Relaxed crystal structures

LiHS (Ama2), relaxed in vdW-DF3-opt2:
{"group": "Ama2", "cell": {"a": 6.074, "b": 5.49, "c": 5.518}, "sites": [["Li", "4a", 0, 0, 0], ["S", "4b", 0.25, 0.2361, 0.266], ["H", "4b", 0.25, 0.06, 0.4388]]}

NaLiS (P4/nmm), relaxed in vdW-DF3-opt2:
{"group": "P4/nmm", "origin": 1, "cell": {"a": 3.994, "c": 6.483}, "sites": [["Li", "2a", 0, 0, 0], ["Na", "2c", 0, 0.5, 0.6484], ["S", "2c", 0, 0.5, 0.2172]]}

NaLiO (P4/nmm), relaxed in vdW-DF3-opt2:
{"group": "P4/nmm", "origin": 1, "cell": {"a": 3.363, "c": 5.336}, "sites": [["Li", "2a", 0, 0, 0], ["Na", "2c", 0, 0.5, 0.6425], ["O", "2c", 0, 0.5, 0.1997]]}

NaLiO (P213), relaxed in vdW-DF3-opt2:
{"group": "P2_13", "cell": {"a": 5.163}, "sites": [["O", "4a", 0.0528, 0.0528, 0.0528], ["Na", "4a", 0.3208, 0.3208, 0.3208], ["Li", "4a", 0.6555, 0.6555, 0.6555]]}

Li2S (Fm-3m), relaxed in vdW-DF3-opt2:
{"group": "Fm-3m", "cell": {"a": 5.664}, "sites": [["S", "4a", 0, 0, 0], ["Li", "8c", 0.25, 0.25, 0.25]]}

Na2Li4S3 (I4/mmm), relaxed in vdW-DF3-opt2:
{"group": "I4/mmm", "cell": {"a": 3.99, "c": 18.687}, "sites": [["S", "2a", 0, 0, 0], ["S", "4e", 0, 0, 0.3484], ["Na", "4e", 0, 0, 0.1989], ["Li", "8g", 0, 0.5, 0.0752]]}

LiMgN (F-43m), relaxed in vdW-DF3-opt2:
{"group": "F-43m", "cell": {"a": 4.971}, "sites": [["N", "4a", 0, 0, 0], ["Mg", "4c", 0.25, 0.25, 0.25], ["Li", "4d", 0.75, 0.75, 0.75]]}

NaLiS (P213), relaxed in vdW-DF3-opt2:
{"group": "P2_13", "cell": {"a": 6.236}, "sites": [["S", "4a", 0.0367, 0.0367, 0.0367], ["Na", "4a", 0.3039, 0.3039, 0.3039], ["Li", "4a", 0.6711, 0.6711, 0.6711]]}

Na5Li3O4 (P-42m), relaxed in vdW-DF3-opt2:
{"group": "P-42m", "cell": {"a": 4.949, "c": 5.443}, "sites": [["Na", "1a", 0, 0, 0], ["Li", "1d", 0.5, 0.5, 0], ["Li", "2e", 0.5, 0, 0], ["O", "4n", 0.2676, 0.2676, 0.2079], ["Na", "4n", 0.2615, 0.2615, 0.6345]]}

Li2Se (Fm-3m), relaxed in vdW-DF3-opt2:
{"group": "Fm-3m", "cell": {"a": 5.962}, "sites": [["Se", "4a", 0, 0, 0], ["Li", "8c", 0.25, 0.25, 0.25]]}

NaLiO (P63/mmc), relaxed in vdW-DF3-opt2:
{"group": "P6_3/mmc", "cell": {"a": 3.31, "c": 6.642}, "sites": [["Na", "2a", 0, 0, 0], ["O", "2c", "1/3", "2/3", 0.25], ["Li", "2d", "1/3", "2/3", 0.75]]}
